Relaxed structures from a DFT study of the etch step *NH + HF(g) → F (on 1 Ga) + *NH-H (HF splitting its H-F bond; once the site has reacted with 1 HF) on bare GaN(10-10)

They can include metastable forms, forms that only their symmetry keeps from distorting, and reference structures, such as a clean host or a free molecule. Many lattices were held, and may come from another functional. Learned potentials proposed many of the starting structures, and made any amorphous part.

A slab (2 F, 48 Ga, 2 H and 48 N atoms), relaxed in r2SCAN+rVV10 with the first 48 atoms held:
100
Lattice="10.8451 0 0 -4.9375 9.0948 0 0 0 25" pbc="T T F"
N 8.517 0.959 6
N 0.464 2.475 6
N 3.256 3.991 6
N 6.048 5.507 6
N -2.005 7.022 6
N 0.787 8.538 6
Ga 1.319 0.9 6.248
Ga 4.111 2.416 6.248
Ga 6.903 3.932 6.249
Ga -1.15 5.448 6.248
Ga 1.642 6.963 6.248
Ga 4.434 8.479 6.248
Ga 6.825 0.746 6.797
Ga -1.228 2.262 6.797
Ga 1.564 3.777 6.797
Ga 4.356 5.293 6.797
Ga -3.697 6.809 6.797
Ga -0.904 8.325 6.797
N 3.105 0.939 6.881
N 5.897 2.455 6.882
N -2.155 3.97 6.882
N 0.637 5.486 6.881
N 3.429 7.002 6.881
N -4.624 8.518 6.881
N 7.118 0.207 8.729
N -0.935 1.723 8.729
N 1.857 3.238 8.729
N 4.649 4.754 8.729
N -3.404 6.27 8.729
N -0.612 7.786 8.729
Ga -0.011 0.02 8.779
Ga 2.781 1.536 8.779
Ga 5.574 3.052 8.779
Ga -2.48 4.567 8.779
Ga 0.313 6.083 8.779
Ga 3.105 7.599 8.779
N 1.699 0.199 9.649
Ga 8.215 1.515 9.622
N 4.491 1.715 9.649
Ga 0.163 3.03 9.622
N 7.283 3.232 9.65
Ga 2.955 4.546 9.622
N -0.77 4.747 9.649
Ga 5.747 6.062 9.622
N 2.023 6.262 9.649
Ga -2.306 7.577 9.622
N 4.815 7.778 9.649
Ga 0.486 9.093 9.622
Ga 1.394 0.765 11.5
N 8.521 0.954 11.48
Ga 4.187 2.273 11.511
N 0.465 2.474 11.477
Ga 6.975 3.789 11.51
N 3.257 3.987 11.481
Ga -1.072 5.302 11.508
N 6.049 5.51 11.481
Ga 1.721 6.828 11.51
N -2.004 7.02 11.475
Ga 4.514 8.334 11.51
N 0.783 8.541 11.482
Ga 6.809 0.776 12.355
N 3.078 0.954 12.423
Ga -1.244 2.297 12.354
N 5.877 2.477 12.412
Ga 1.541 3.815 12.356
N 8.671 3.995 12.396
Ga 4.341 5.325 12.355
N 0.625 5.518 12.397
Ga -3.698 6.834 12.368
N 3.42 7.031 12.412
Ga -0.925 8.338 12.37
N -4.621 8.549 12.42
N -0.914 1.7 14.233
N 1.863 3.211 14.234
N 7.445 6.257 14.23
N -0.602 7.774 14.233
N 7.136 0.182 14.255
Ga 2.845 1.541 14.293
Ga 8.377 4.542 14.325
N 4.661 4.725 14.254
Ga 0.329 6.058 14.331
Ga 5.859 9.061 14.291
Ga 5.592 3.018 14.351
Ga 3.12 7.564 14.352
Ga 5.349 0.131 14.896
Ga 8.145 1.665 14.882
Ga 2.869 4.687 14.884
Ga 5.677 6.194 14.897
Ga 0.074 3.19 14.951
N 7.284 3.236 15.138
N -0.787 4.776 15.122
N 2.019 6.264 15.142
Ga -2.278 7.525 15.111
N 1.692 0.212 15.176
N 4.49 1.712 15.169
N 4.817 7.776 15.166
H 1.765 0.071 16.195
H 1.037 1.421 16.227
F 0.629 2.173 16.7
F -2.196 7.368 16.887

A slab (2 F, 48 Ga, 2 H and 48 N atoms), relaxed in r2SCAN+rVV10 with the first 48 atoms held:
100
Lattice="10.8451 0 0 -4.9375 9.0948 0 0 0 25" pbc="T T F"
N 8.517 0.959 6
N 0.464 2.475 6
N 3.256 3.991 6
N 6.048 5.507 6
N -2.005 7.022 6
N 0.787 8.538 6
Ga 1.319 0.9 6.248
Ga 4.111 2.416 6.248
Ga 6.903 3.932 6.249
Ga -1.15 5.448 6.248
Ga 1.642 6.963 6.248
Ga 4.434 8.479 6.248
Ga 6.825 0.746 6.797
Ga -1.228 2.262 6.797
Ga 1.564 3.777 6.797
Ga 4.356 5.293 6.797
Ga -3.697 6.809 6.797
Ga -0.904 8.325 6.797
N 3.105 0.939 6.881
N 5.897 2.455 6.882
N -2.155 3.97 6.882
N 0.637 5.486 6.881
N 3.429 7.002 6.881
N -4.624 8.518 6.881
N 7.118 0.207 8.729
N -0.935 1.723 8.729
N 1.857 3.238 8.729
N 4.649 4.754 8.729
N -3.404 6.27 8.729
N -0.612 7.786 8.729
Ga -0.011 0.02 8.779
Ga 2.781 1.536 8.779
Ga 5.574 3.052 8.779
Ga -2.48 4.567 8.779
Ga 0.313 6.083 8.779
Ga 3.105 7.599 8.779
N 1.699 0.199 9.649
Ga 8.215 1.515 9.622
N 4.491 1.715 9.649
Ga 0.163 3.03 9.622
N 7.283 3.232 9.65
Ga 2.955 4.546 9.622
N -0.77 4.747 9.649
Ga 5.747 6.062 9.622
N 2.023 6.262 9.649
Ga -2.306 7.577 9.622
N 4.815 7.778 9.649
Ga 0.486 9.093 9.622
Ga 1.394 0.761 11.496
N 8.508 0.953 11.491
Ga 4.192 2.273 11.508
N 0.46 2.473 11.481
Ga 6.974 3.785 11.512
N 3.26 3.989 11.482
Ga -1.074 5.309 11.508
N 6.053 5.511 11.487
Ga 1.721 6.831 11.509
N -2.004 7.023 11.476
Ga 4.508 8.334 11.509
N 0.788 8.542 11.477
Ga 9.588 2.297 12.345
Ga 1.543 3.82 12.34
Ga 6.793 0.767 12.39
N 3.08 0.956 12.398
N 5.879 2.479 12.412
N 8.67 4 12.403
Ga 4.342 5.33 12.356
N 0.624 5.517 12.395
Ga -3.693 6.835 12.373
N 3.417 7.034 12.416
Ga -0.913 8.347 12.373
N -4.625 8.545 12.41
N 1.866 3.203 14.237
N 4.666 4.727 14.249
N -0.601 7.788 14.21
N 7.112 0.18 14.285
Ga 2.852 1.532 14.267
N 9.923 1.696 14.251
Ga 8.367 4.54 14.336
Ga 0.329 6.082 14.32
N -3.389 6.265 14.268
Ga 5.868 9.068 14.277
Ga 5.578 3.004 14.351
Ga 3.113 7.573 14.36
Ga 0.07 3.202 14.848
Ga 8.126 1.657 14.893
Ga 2.877 4.682 14.878
Ga 5.667 6.201 14.892
Ga 5.345 0.103 15.06
N 1.706 0.185 15.109
N 7.276 3.237 15.144
N -0.777 4.77 15.114
N 2.022 6.252 15.133
Ga -2.285 7.598 15.068
N 4.471 1.725 15.161
N 4.82 7.787 15.161
H 1.588 0.429 16.093
F -1.764 7.426 16.875
F 0.339 8.408 16.903
H -0.595 7.922 16.979

A slab (2 F, 48 Ga, 2 H and 48 N atoms), relaxed in r2SCAN+rVV10 with the first 48 atoms held:
100
Lattice="10.8451 0 0 -4.9375 9.0948 0 0 0 25" pbc="T T F"
N 8.517 0.959 6
N 0.464 2.475 6
N 3.256 3.991 6
N 6.048 5.507 6
N -2.005 7.022 6
N 0.787 8.538 6
Ga 1.319 0.9 6.248
Ga 4.111 2.416 6.248
Ga 6.903 3.932 6.249
Ga -1.15 5.448 6.248
Ga 1.642 6.963 6.248
Ga 4.434 8.479 6.248
Ga 6.825 0.746 6.797
Ga -1.228 2.262 6.797
Ga 1.564 3.777 6.797
Ga 4.356 5.293 6.797
Ga -3.697 6.809 6.797
Ga -0.904 8.325 6.797
N 3.105 0.939 6.881
N 5.897 2.455 6.882
N -2.155 3.97 6.882
N 0.637 5.486 6.881
N 3.429 7.002 6.881
N -4.624 8.518 6.881
N 7.118 0.207 8.729
N -0.935 1.723 8.729
N 1.857 3.238 8.729
N 4.649 4.754 8.729
N -3.404 6.27 8.729
N -0.612 7.786 8.729
Ga -0.011 0.02 8.779
Ga 2.781 1.536 8.779
Ga 5.574 3.052 8.779
Ga -2.48 4.567 8.779
Ga 0.313 6.083 8.779
Ga 3.105 7.599 8.779
N 1.699 0.199 9.649
Ga 8.215 1.515 9.622
N 4.491 1.715 9.649
Ga 0.163 3.03 9.622
N 7.283 3.232 9.65
Ga 2.955 4.546 9.622
N -0.77 4.747 9.649
Ga 5.747 6.062 9.622
N 2.023 6.262 9.649
Ga -2.306 7.577 9.622
N 4.815 7.778 9.649
Ga 0.486 9.093 9.622
Ga 1.395 0.759 11.499
N 8.52 0.953 11.483
Ga 4.19 2.272 11.51
N 0.465 2.474 11.482
Ga 6.977 3.79 11.512
N 3.258 3.987 11.483
Ga -1.073 5.304 11.511
N 6.052 5.511 11.483
Ga 1.719 6.827 11.511
N -2.004 7.019 11.477
Ga 4.514 8.331 11.508
N 0.781 8.539 11.484
Ga 9.595 2.298 12.349
Ga 1.543 3.82 12.349
Ga 6.806 0.776 12.356
N 3.084 0.954 12.406
N 5.88 2.479 12.41
N 8.671 3.997 12.405
Ga 4.343 5.327 12.356
N 0.623 5.519 12.404
Ga -3.695 6.833 12.379
N 3.417 7.03 12.41
Ga -0.927 8.336 12.379
N -4.625 8.544 12.405
N -0.919 1.692 14.248
N 1.87 3.208 14.247
N -3.389 6.262 14.249
N -0.613 7.767 14.25
N 7.132 0.18 14.254
Ga 2.831 1.523 14.281
Ga 5.588 3.016 14.35
Ga 8.369 4.546 14.343
N 4.663 4.726 14.253
Ga 0.33 6.065 14.344
Ga 5.875 9.063 14.281
Ga 3.121 7.565 14.35
Ga 5.343 0.13 14.895
Ga 8.136 1.66 14.892
Ga 0.076 3.185 14.874
Ga 2.876 4.69 14.89
Ga 5.679 6.199 14.896
N 1.702 0.19 15.103
N 4.483 1.711 15.149
N 7.28 3.234 15.144
N -0.775 4.754 15.118
N 2.022 6.264 15.146
Ga -2.31 7.585 15.134
N 4.819 7.78 15.148
H 1.568 0.426 16.095
F -2.133 7.253 16.915
H -2.801 8.376 17.74
F 1.67 0.078 17.991
